Relaxed structures from a DFT study of Pt on Si's site at the Frank partial of interstitial type in Si (Fd-3m)

They can include metastable forms and reference structures, such as a clean host or a free molecule. Learned potentials proposed many of the starting structures, and made any amorphous part.

The defect in the dipole's cell (PtSi623, charge -2), relaxed in r2SCAN:
624
Lattice="20.0514 -20.3168 -0.0005 20.2121 20.3168 -0.0013 0 0 15.3992" pbc="T T T"
Si 25.352 -12.397 0.018
Si 18.647 -9.758 0.019
Si 14.113 -9.158 0.007
Si 20.896 -9.009 0.036
Si 14.137 -6.767 0.043
Si 25.575 6.783 0.031
Si 18.8 9.021 0.035
Si 25.587 9.176 -0.002
Si 21.049 9.77 0.014
Si 14.327 12.407 0.018
Si 25.37 -10.055 0.051
Si 27.655 -9.526 0.092
Si 27.655 -7.146 0.101
Si 20.931 -6.656 0.072
Si 29.914 -6.55 0.103
Si 23.212 -5.967 0.086
Si 16.372 -5.895 0.065
Si 29.942 -4.154 0.121
Si 23.276 -3.588 0.119
Si 16.391 -3.515 0.113
Si 25.574 -2.893 0.131
Si 11.803 -2.81 0.119
Si 18.671 -2.737 0.118
Si 21.053 2.747 0.114
Si 27.912 2.844 0.096
Si 23.333 3.523 0.099
Si 16.458 3.604 0.131
Si 23.341 5.905 0.055
Si 16.498 5.98 0.093
Si 9.776 6.56 0.126
Si 18.779 6.669 0.071
Si 12.041 7.143 0.111
Si 12.036 9.525 0.091
Si 14.32 10.062 0.053
Si 25.699 -0.469 0.213
Si 18.73 -0.365 0.179
Si 21.011 0.374 0.172
Si 14.17 2.895 0.161
Si 9.756 4.164 0.174
Si 28.008 0.367 0.295
Si 14.18 0.474 0.275
Si 11.918 -0.294 0.426
Si 8.294 -1.338 1.478
Si 31.471 1.373 1.486
Si 6.005 -1.136 1.605
Si 33.713 -1.118 1.68
Si 5.946 1.125 1.662
Si 33.728 1.149 1.687
Si 3.835 1.953 1.748
Si 37.788 1.978 1.748
Si 22.071 18.351 1.743
Si 19.725 -19.146 1.763
Si 17.546 -15.996 1.847
Si 6.386 -4.766 1.844
Si 8.505 -3.633 1.843
Si 35.822 -1.942 1.766
Si 22.125 16.008 1.84
Si 19.921 19.158 1.764
Si 24.111 -16.064 1.875
Si 19.742 -15.205 1.863
Si 26.439 -13.254 1.942
Si 13.085 -13.194 1.876
Si 19.747 -12.873 1.902
Si 15.263 -12.219 1.896
Si 21.983 -12.145 1.921
Si 15.275 -9.864 1.928
Si 10.81 -9.566 1.895
Si 17.503 -9.011 1.947
Si 10.862 -7.189 1.89
Si 33.318 -4.726 1.896
Si 35.616 -4.243 1.877
Si 31.214 3.656 1.86
Si 6.357 4.737 1.9
Si 33.303 4.802 1.855
Si 28.845 7.222 1.889
Si 22.2 9.029 1.941
Si 28.894 9.597 1.892
Si 24.428 9.888 1.92
Si 17.701 12.157 1.919
Si 24.433 12.246 1.887
Si 19.936 12.884 1.898
Si 26.617 13.224 1.867
Si 13.248 13.267 1.946
Si 19.93 15.216 1.859
Si 28.74 -10.443 2.021
Si 22.011 -9.809 1.958
Si 24.287 -9.181 1.978
Si 30.996 -7.489 2.015
Si 24.318 -6.816 2.008
Si 17.526 -6.65 1.985
Si 26.599 -6.197 2.028
Si 12.98 -6.025 1.971
Si 19.789 -5.877 1.999
Si 12.974 -3.59 2.034
Si 19.832 -3.512 2.035
Si 22.124 -2.783 2.043
Si 15.235 -2.733 2.044
Si 24.497 2.743 2.025
Si 19.895 3.528 2.034
Si 26.747 3.619 2.01
Si 19.923 5.892 1.997
Si 26.732 6.053 1.964
Si 13.109 6.207 2.039
Si 22.187 6.666 1.976
Si 15.389 6.828 2.014
Si 8.693 7.495 2.036
Si 15.409 9.192 1.98
Si 17.685 9.82 1.957
Si 10.954 10.448 2.017
Si 26.658 -3.789 2.055
Si 28.936 -3.127 2.086
Si 22.189 -0.406 2.083
Si 24.482 0.342 2.1
Si 17.584 0.422 2.111
Si 17.605 2.799 2.057
Si 10.792 3.155 2.134
Si 13.072 3.799 2.076
Si 15.315 -0.338 2.17
Si 28.933 -0.684 2.354
Si 10.874 0.717 2.427
Si 8.819 -0.067 3.341
Si 30.933 0.129 3.364
Si 5.024 -1.925 3.553
Si 32.563 -1.565 3.633
Si 7.142 1.595 3.584
Si 34.686 1.948 3.613
Si 20.744 -18.345 3.694
Si 2.867 -1.159 3.659
Si 36.829 -1.142 3.69
Si 2.832 1.154 3.674
Si 36.828 1.172 3.69
Si 18.915 18.355 3.7
Si 20.821 -16.002 3.784
Si 23.039 -15.265 3.803
Si 16.46 -15.223 3.782
Si 23.075 -12.951 3.843
Si 16.428 -12.901 3.817
Si 18.64 -12.096 3.832
Si 11.954 -10.228 3.821
Si 9.709 -6.538 3.805
Si 5.18 -4.215 3.76
Si 9.728 -4.149 3.791
Si 32.255 -3.855 3.822
Si 7.441 3.879 3.822
Si 29.973 4.18 3.786
Si 34.507 4.239 3.77
Si 29.984 6.562 3.807
Si 32.119 7.726 3.801
Si 27.743 10.253 3.817
Si 21.05 12.112 3.826
Si 27.786 12.616 3.798
Si 23.264 12.921 3.809
Si 16.611 12.96 3.843
Si 23.223 15.243 3.77
Si 16.638 15.274 3.802
Si 18.855 16.012 3.782
Si 25.355 -12.393 3.868
Si 25.374 -10.049 3.901
Si 18.65 -9.755 3.869
Si 27.659 -9.519 3.941
Si 14.114 -9.159 3.856
Si 20.899 -9.007 3.886
Si 14.137 -6.768 3.893
Si 20.929 -6.656 3.921
Si 23.209 -5.968 3.935
Si 16.372 -5.895 3.913
Si 27.91 2.835 3.945
Si 23.331 3.524 3.943
Si 23.338 5.908 3.904
Si 16.499 5.98 3.941
Si 18.779 6.669 3.919
Si 25.568 6.791 3.883
Si 18.8 9.021 3.884
Si 25.582 9.182 3.85
Si 12.037 9.525 3.939
Si 21.05 9.77 3.863
Si 14.322 10.056 3.905
Si 14.332 12.399 3.868
Si 27.661 -7.136 3.951
Si 29.923 -6.548 3.956
Si 29.943 -4.149 3.988
Si 23.263 -3.591 3.968
Si 16.392 -3.515 3.961
Si 25.551 -2.882 3.984
Si 11.802 -2.811 3.969
Si 18.673 -2.736 3.964
Si 18.737 -0.365 4.02
Si 21.023 0.375 4.004
Si 21.052 2.749 3.96
Si 14.169 2.894 4.009
Si 16.457 3.604 3.979
Si 9.755 4.162 4.024
Si 9.776 6.559 3.976
Si 12.041 7.142 3.96
Si 25.559 -0.458 4.082
Si 14.179 0.473 4.121
Si 27.824 0.311 4.194
Si 11.917 -0.295 4.274
Si 8.289 -1.338 5.329
Si 31.404 1.362 5.356
Si 5.999 -1.136 5.458
Si 5.939 1.125 5.516
Si 33.688 1.158 5.505
Si 19.751 -19.147 5.628
Si 35.845 -1.942 5.625
Si 33.741 -1.105 5.572
Si 3.825 1.952 5.605
Si 37.822 1.981 5.621
Si 22.075 18.35 5.597
Si 19.927 19.158 5.623
Si 24.109 -16.065 5.726
Si 17.554 -15.993 5.702
Si 19.749 -15.203 5.716
Si 13.075 -13.202 5.726
Si 15.259 -12.228 5.746
Si 10.809 -9.569 5.746
Si 10.859 -7.191 5.74
Si 6.384 -4.765 5.695
Si 33.328 -4.727 5.747
Si 35.623 -4.243 5.727
Si 8.504 -3.632 5.694
Si 31.187 3.659 5.694
Si 6.355 4.738 5.75
Si 33.304 4.79 5.703
Si 28.84 7.22 5.739
Si 28.888 9.597 5.743
Si 24.431 12.249 5.739
Si 19.938 12.884 5.749
Si 26.615 13.226 5.719
Si 19.932 15.216 5.711
Si 22.127 16.008 5.691
Si 26.439 -13.254 5.792
Si 19.75 -12.872 5.754
Si 21.985 -12.145 5.771
Si 15.271 -9.87 5.779
Si 22.011 -9.809 5.808
Si 24.286 -9.182 5.828
Si 17.5 -9.016 5.797
Si 17.522 -6.654 5.835
Si 12.979 -6.027 5.821
Si 19.785 -5.881 5.849
Si 19.922 5.892 5.847
Si 26.722 6.046 5.811
Si 22.185 6.666 5.826
Si 22.198 9.03 5.791
Si 15.41 9.189 5.831
Si 17.686 9.819 5.808
Si 24.426 9.891 5.772
Si 17.703 12.155 5.771
Si 13.252 13.263 5.793
Si 28.741 -10.442 5.87
Si 31 -7.491 5.868
Si 24.313 -6.818 5.858
Si 26.593 -6.199 5.878
Si 26.634 -3.79 5.905
Si 12.973 -3.591 5.883
Si 19.823 -3.516 5.886
Si 28.912 -3.144 5.948
Si 22.112 -2.787 5.895
Si 15.234 -2.734 5.893
Si 22.144 -0.41 5.946
Si 24.48 2.746 5.879
Si 17.604 2.798 5.905
Si 19.893 3.527 5.882
Si 26.738 3.608 5.862
Si 13.073 3.798 5.925
Si 13.11 6.204 5.887
Si 15.391 6.825 5.865
Si 8.693 7.495 5.885
Si 10.956 10.445 5.867
Si 15.315 -0.339 6.016
Si 24.412 0.347 5.981
Si 17.584 0.421 5.954
Si 10.793 3.154 5.983
Si 28.834 -0.701 6.214
Si 10.878 0.716 6.276
Si 8.824 -0.067 7.188
Si 30.857 0.085 7.2
Si 5.02 -1.925 7.408
Si 7.148 1.595 7.43
Si 32.528 -1.577 7.482
Si 2.861 -1.16 7.519
Si 2.828 1.153 7.537
Si 36.8 1.173 7.53
Si 34.648 1.945 7.453
Si 20.739 -18.347 7.568
Si 20.821 -16.003 7.639
Si 16.458 -15.227 7.633
Si 5.179 -4.214 7.612
Si 9.73 -4.149 7.641
Si 36.829 -1.141 7.555
Si 29.962 4.172 7.637
Si 34.5 4.237 7.624
Si 27.785 12.615 7.648
Si 23.222 15.244 7.623
Si 18.854 16.013 7.634
Si 18.915 18.357 7.558
Si 23.039 -15.266 7.654
Si 23.073 -12.952 7.694
Si 16.423 -12.905 7.668
Si 25.353 -12.395 7.718
Si 18.636 -12.1 7.682
Si 11.952 -10.23 7.673
Si 18.646 -9.759 7.719
Si 14.113 -9.162 7.707
Si 20.895 -9.011 7.736
Si 14.135 -6.769 7.743
Si 9.709 -6.538 7.656
Si 32.248 -3.87 7.67
Si 7.442 3.88 7.671
Si 29.981 6.561 7.656
Si 25.567 6.786 7.734
Si 32.116 7.723 7.654
Si 18.8 9.02 7.736
Si 25.583 9.18 7.699
Si 21.049 9.77 7.715
Si 27.742 10.253 7.669
Si 21.049 12.112 7.679
Si 14.333 12.401 7.72
Si 23.262 12.922 7.661
Si 16.613 12.96 7.694
Si 16.637 15.275 7.657
Si 25.372 -10.052 7.751
Si 27.657 -9.523 7.79
Si 27.655 -7.141 7.8
Si 20.924 -6.66 7.771
Si 29.919 -6.559 7.807
Si 23.203 -5.973 7.786
Si 16.369 -5.897 7.764
Si 29.935 -4.161 7.841
Si 23.25 -3.596 7.819
Si 16.387 -3.517 7.811
Si 25.535 -2.888 7.838
Si 11.804 -2.811 7.82
Si 18.666 -2.739 7.815
Si 21.043 2.748 7.812
Si 27.895 2.824 7.799
Si 23.321 3.527 7.798
Si 16.459 3.602 7.83
Si 23.334 5.909 7.756
Si 16.499 5.978 7.792
Si 9.777 6.558 7.824
Si 18.779 6.668 7.771
Si 12.043 7.138 7.808
Si 12.039 9.519 7.787
Si 14.322 10.057 7.753
Si 25.525 -0.465 7.938
Si 18.717 -0.367 7.874
Si 20.99 0.375 7.862
Si 14.171 2.894 7.86
Si 9.756 4.162 7.873
Si 14.184 0.473 7.972
Si 11.921 -0.296 8.124
Si 27.786 0.298 8.065
Si 8.297 -1.338 9.176
Si 31.367 1.356 9.185
Si 6.008 -1.136 9.306
Si 33.652 1.156 9.35
Si 33.696 -1.106 9.433
Si 5.952 1.125 9.364
Si 19.705 -19.147 9.487
Si 6.387 -4.766 9.545
Si 8.506 -3.633 9.543
Si 35.81 -1.937 9.477
Si 3.842 1.953 9.453
Si 37.76 1.973 9.488
Si 31.178 3.654 9.541
Si 22.123 16.009 9.544
Si 22.061 18.352 9.456
Si 19.908 19.158 9.489
Si 24.112 -16.063 9.576
Si 17.543 -15.999 9.556
Si 19.74 -15.209 9.567
Si 26.439 -13.255 9.642
Si 13.07 -13.206 9.579
Si 19.743 -12.877 9.605
Si 15.253 -12.231 9.597
Si 21.979 -12.149 9.621
Si 15.267 -9.873 9.63
Si 10.81 -9.569 9.597
Si 17.496 -9.019 9.647
Si 10.861 -7.191 9.591
Si 33.32 -4.727 9.604
Si 35.615 -4.242 9.578
Si 6.357 4.737 9.6
Si 33.296 4.784 9.557
Si 28.84 7.213 9.593
Si 22.199 9.029 9.643
Si 28.893 9.593 9.592
Si 24.427 9.89 9.621
Si 17.7 12.157 9.624
Si 24.432 12.247 9.588
Si 19.936 12.885 9.601
Si 26.616 13.225 9.569
Si 13.248 13.262 9.644
Si 19.928 15.218 9.565
Si 28.74 -10.446 9.718
Si 22.006 -9.814 9.658
Si 24.282 -9.188 9.677
Si 31 -7.508 9.713
Si 24.307 -6.825 9.707
Si 17.518 -6.657 9.685
Si 26.588 -6.208 9.727
Si 12.98 -6.026 9.672
Si 19.78 -5.885 9.699
Si 12.974 -3.591 9.735
Si 19.816 -3.52 9.736
Si 22.103 -2.793 9.748
Si 15.235 -2.734 9.745
Si 24.47 2.741 9.729
Si 19.893 3.527 9.737
Si 26.728 3.604 9.718
Si 19.922 5.891 9.699
Si 26.72 6.04 9.661
Si 13.11 6.205 9.738
Si 22.185 6.665 9.68
Si 15.391 6.826 9.714
Si 8.693 7.492 9.734
Si 15.409 9.191 9.681
Si 17.685 9.82 9.658
Si 10.956 10.434 9.712
Si 26.627 -3.801 9.752
Si 28.904 -3.154 9.793
Si 22.121 -0.414 9.794
Si 24.378 0.342 9.831
Si 17.584 0.422 9.815
Si 17.604 2.798 9.759
Si 10.793 3.154 9.833
Si 13.073 3.799 9.776
Si 15.315 -0.338 9.871
Si 28.822 -0.708 10.051
Si 10.88 0.717 10.126
Si 8.827 -0.069 11.039
Si 30.818 0.125 11.066
Si 5.029 -1.926 11.253
Si 7.153 1.595 11.283
Si 20.748 -18.346 11.399
Si 32.479 -1.562 11.354
Si 2.873 -1.16 11.362
Si 36.772 -1.145 11.424
Si 2.836 1.153 11.375
Si 36.717 1.17 11.401
Si 34.536 1.916 11.355
Si 18.873 18.36 11.416
Si 20.821 -16.004 11.487
Si 23.038 -15.267 11.503
Si 16.441 -15.238 11.484
Si 23.071 -12.954 11.543
Si 16.413 -12.914 11.52
Si 18.628 -12.106 11.532
Si 11.953 -10.232 11.523
Si 9.709 -6.539 11.505
Si 5.181 -4.215 11.461
Si 9.73 -4.15 11.491
Si 32.235 -3.864 11.521
Si 7.443 3.88 11.521
Si 29.949 4.163 11.485
Si 34.481 4.219 11.481
Si 29.979 6.547 11.508
Si 32.111 7.721 11.507
Si 25.584 9.178 11.548
Si 27.745 10.249 11.518
Si 21.05 12.111 11.528
Si 27.788 12.612 11.497
Si 23.264 12.92 11.51
Si 16.606 12.964 11.545
Si 23.223 15.242 11.471
Si 16.63 15.28 11.51
Si 18.846 16.015 11.485
Si 25.351 -12.399 11.567
Si 25.368 -10.057 11.6
Si 18.641 -9.764 11.569
Si 27.653 -9.531 11.639
Si 14.111 -9.161 11.558
Si 20.89 -9.017 11.586
Si 27.651 -7.153 11.648
Si 14.136 -6.769 11.594
Si 20.919 -6.666 11.62
Si 29.918 -6.584 11.645
Si 23.196 -5.983 11.636
Si 16.371 -5.896 11.615
Si 27.89 2.811 11.647
Si 23.337 5.907 11.608
Si 16.499 5.98 11.643
Si 18.779 6.668 11.621
Si 25.568 6.788 11.583
Si 18.8 9.02 11.585
Si 12.037 9.522 11.64
Si 21.049 9.77 11.565
Si 14.32 10.059 11.604
Si 14.328 12.404 11.574
Si 29.93 -4.201 11.671
Si 23.243 -3.608 11.668
Si 16.39 -3.516 11.663
Si 25.525 -2.909 11.687
Si 11.803 -2.81 11.669
Si 18.67 -2.737 11.669
Si 18.729 -0.365 11.733
Si 21.01 0.375 11.73
Si 21.049 2.748 11.666
Si 14.17 2.894 11.711
Si 23.328 3.524 11.655
Si 16.458 3.604 11.681
Si 9.757 4.163 11.723
Si 9.777 6.559 11.675
Si 12.042 7.141 11.659
Si 25.493 -0.49 11.766
Si 14.182 0.474 11.824
Si 27.729 0.272 11.874
Si 11.92 -0.295 11.975
Si 8.297 -1.338 13.027
Si 6.008 -1.136 13.155
Si 5.948 1.125 13.212
Si 31.165 1.272 13.177
Si 19.726 -19.148 13.314
Si 35.73 -1.924 13.348
Si 33.492 1.128 13.255
Si 3.837 1.953 13.3
Si 37.788 1.974 13.303
Si 22.073 18.349 13.293
Si 19.924 19.157 13.318
Si 24.112 -16.064 13.425
Si 17.544 -16.001 13.401
Si 19.739 -15.209 13.415
Si 13.068 -13.211 13.43
Si 15.249 -12.23 13.447
Si 10.811 -9.565 13.445
Si 10.864 -7.19 13.439
Si 6.387 -4.767 13.394
Si 35.604 -4.236 13.429
Si 8.506 -3.633 13.393
Si 33.586 -1.129 13.353
Si 31.158 3.619 13.388
Si 6.357 4.737 13.45
Si 33.273 4.777 13.405
Si 28.847 7.216 13.443
Si 28.898 9.593 13.441
Si 24.433 12.246 13.437
Si 19.936 12.885 13.449
Si 26.617 13.224 13.417
Si 19.928 15.217 13.411
Si 22.124 16.007 13.39
Si 26.439 -13.255 13.492
Si 19.743 -12.878 13.453
Si 21.977 -12.152 13.471
Si 15.269 -9.872 13.479
Si 22.002 -9.819 13.508
Si 24.276 -9.196 13.527
Si 17.497 -9.017 13.498
Si 17.522 -6.654 13.536
Si 12.98 -6.024 13.522
Si 33.309 -4.715 13.461
Si 19.923 5.892 13.549
Si 26.733 6.047 13.505
Si 22.186 6.666 13.529
Si 22.2 9.029 13.492
Si 15.408 9.192 13.531
Si 17.685 9.82 13.507
Si 24.428 9.888 13.471
Si 17.7 12.156 13.47
Si 13.24 13.273 13.494
Si 28.739 -10.445 13.57
Si 30.994 -7.498 13.571
Si 24.301 -6.836 13.556
Si 26.577 -6.229 13.576
Si 19.785 -5.881 13.55
Si 26.622 -3.835 13.595
Si 12.975 -3.589 13.584
Si 19.827 -3.516 13.589
Si 28.888 -3.197 13.594
Si 22.118 -2.789 13.602
Si 15.235 -2.732 13.595
Si 24.493 2.737 13.582
Si 17.605 2.799 13.608
Si 19.894 3.528 13.588
Si 26.743 3.612 13.567
Si 13.073 3.8 13.626
Si 13.109 6.207 13.589
Si 15.39 6.828 13.564
Si 8.692 7.494 13.584
Si 10.954 10.442 13.567
Si 28.859 -0.789 13.708
Si 22.168 -0.412 13.662
Si 15.315 -0.338 13.721
Si 24.451 0.337 13.706
Si 17.583 0.423 13.664
Si 10.793 3.156 13.683
Si 10.878 0.718 13.976
Si 8.825 -0.068 14.889
Si 5.026 -1.926 15.102
Pt 30.524 0.11 15.089
Si 7.15 1.595 15.131
Si 34.608 1.928 15.133
Si 20.743 -18.346 15.243
Si 2.869 -1.16 15.208
Si 36.813 -1.143 15.237
Si 2.831 1.154 15.223
Si 36.77 1.172 15.21
Si 18.903 18.357 15.243
Si 20.82 -16.003 15.334
Si 16.443 -15.232 15.328
Si 5.18 -4.215 15.309
Si 9.73 -4.15 15.34
Si 32.301 -1.494 15.267
Si 34.486 4.223 15.317
Si 27.788 12.612 15.346
Si 23.223 15.242 15.32
Si 18.848 16.013 15.331
Si 23.038 -15.267 15.352
Si 23.072 -12.953 15.392
Si 16.42 -12.908 15.365
Si 18.634 -12.1 15.381
Si 11.954 -10.229 15.371
Si 9.71 -6.538 15.354
Si 32.252 -3.823 15.381
Si 7.442 3.881 15.371
Si 29.981 4.174 15.351
Si 29.991 6.554 15.36
Si 32.114 7.728 15.356
Si 27.745 10.249 15.365
Si 21.05 12.112 15.376
Si 23.264 12.92 15.358
Si 16.608 12.963 15.391
Si 16.631 15.278 15.352
